Relaxed structures: Fm-3m Au(111) on R-3 MgTiO3(0001)

3 cells of Au(111) on 1 of MgTiO3(0001), with [1-21] along [1-210]; the film is strained by +0.2% and +0.2% in the plane and −0.3% along its normal. The learned potential PET-MAD placed the film on the substrate, for up to three pairs of terminations. DFT then relaxed up to 6 Å on each side of the interface, with the rest of the substrate held and the rest of the film rigid, and the same atoms of each slab alone.

The interface (15 Au, 8 Mg, 24 O and 8 Ti atoms), relaxed in r2SCAN+rVV10:
55
Lattice="5.0446 0 0 -2.5223 4.3688 0 0 0 43.2" pbc="T T F"
Mg 2.52 4.367 7.17
O 1.862 0.048 7.5
O 4.069 1.589 7.499
O 1.63 2.729 7.502
Ti -0.003 2.912 8.324
Ti 2.519 1.456 8.833
O 0.848 1.59 9.698
O -1.569 2.838 9.697
O 0.72 4.308 9.697
Mg 0 0.001 10.649
Mg 0 2.913 11.19
O 1.538 0.084 12.114
O 4.203 1.29 12.114
O 1.826 2.995 12.114
Ti 2.522 1.456 12.916
Ti 0 0 13.53
O 3.364 0.166 14.332
O 0.984 1.372 14.332
O 3.219 2.83 14.332
Mg 0 2.913 15.228
Mg 2.522 1.456 15.82
O -0.697 1.538 16.715
O 1.538 2.996 16.715
O -0.842 4.203 16.715
Ti 0 0 17.518
Ti 0 2.913 18.131
O 0.697 1.374 18.934
O -1.68 3.078 18.934
O 0.984 4.285 18.934
Mg 2.522 1.456 19.837
Mg 0 0 20.416
O 1.817 0.06 21.344
O 4.084 1.544 21.345
O 1.666 2.764 21.345
Ti 0 2.913 22.23
Ti 2.523 1.457 22.701
O 0.888 1.625 23.547
O -1.559 2.788 23.544
O 0.672 4.326 23.543
Mg 0 0 24.02
Au 3.376 0.034 26.406
Au 0.863 1.502 26.398
Au -1.655 2.945 26.406
Au 1.679 0 28.781
Au 4.199 1.456 28.781
Au 1.677 2.911 28.786
Au 2.495 1.42 31.127
Au -0.027 2.876 31.127
Au 2.495 4.332 31.127
Au 0.81 1.423 33.49
Au 3.333 2.88 33.49
Au 0.81 4.336 33.49
Au 4.175 1.425 35.91
Au 1.653 2.881 35.91
Au -0.87 4.337 35.91

The slab of R-3 MgTiO3(0001) alone (8 Mg, 24 O and 8 Ti atoms), relaxed in r2SCAN+rVV10:
40
Lattice="5.0446 0 0 -2.5223 4.3688 0 0 0 30.24" pbc="T T F"
Mg 2.52 4.367 6.768
O 1.862 0.048 7.097
O 4.069 1.589 7.097
O 1.63 2.729 7.099
Ti -0.003 2.912 7.921
Ti 2.519 1.456 8.43
O 0.848 1.59 9.295
O -1.569 2.838 9.294
O 0.72 4.308 9.294
Mg 0 0.001 10.246
Mg 0 2.913 10.788
O 1.538 0.084 11.711
O 4.203 1.29 11.711
O 1.826 2.995 11.711
Ti 2.522 1.456 12.514
Ti 0 0 13.127
O 3.364 0.166 13.929
O 0.984 1.372 13.929
O 3.219 2.83 13.929
Mg 0 2.913 14.825
Mg 2.522 1.456 15.417
O -0.697 1.538 16.313
O 1.538 2.996 16.313
O -0.842 4.203 16.313
Ti 0 0 17.115
Ti 0 2.913 17.729
O 0.697 1.374 18.531
O -1.68 3.078 18.531
O 0.984 4.285 18.531
Mg 2.522 1.456 19.448
Mg 0 0 19.999
O 1.802 0.061 20.952
O 4.09 1.53 20.952
O 1.675 2.777 20.952
Ti 0 2.912 21.828
Ti 2.523 1.456 22.321
O -1.55 2.778 23.15
O 0.659 4.322 23.15
O 0.892 1.637 23.15
Mg 0.001 0 23.432

The strained slab of Fm-3m Au(111) alone (15 Au atoms), relaxed in r2SCAN+rVV10:
15
Lattice="5.0446 0 0 -2.5223 4.3688 0 0 0 23.04" pbc="T T F"
Au 3.391 0.055 6.8
Au 0.868 1.511 6.8
Au -1.654 2.968 6.8
Au 1.694 0.035 9.188
Au -0.829 1.491 9.187
Au 1.693 2.947 9.187
Au -0.005 0.015 11.527
Au 2.517 1.472 11.527
Au -0.005 2.928 11.527
Au 3.355 0.019 13.891
Au 0.832 1.475 13.891
Au -1.69 2.931 13.891
Au 1.674 0.02 16.31
Au -0.848 1.476 16.31
Au 1.674 2.932 16.31
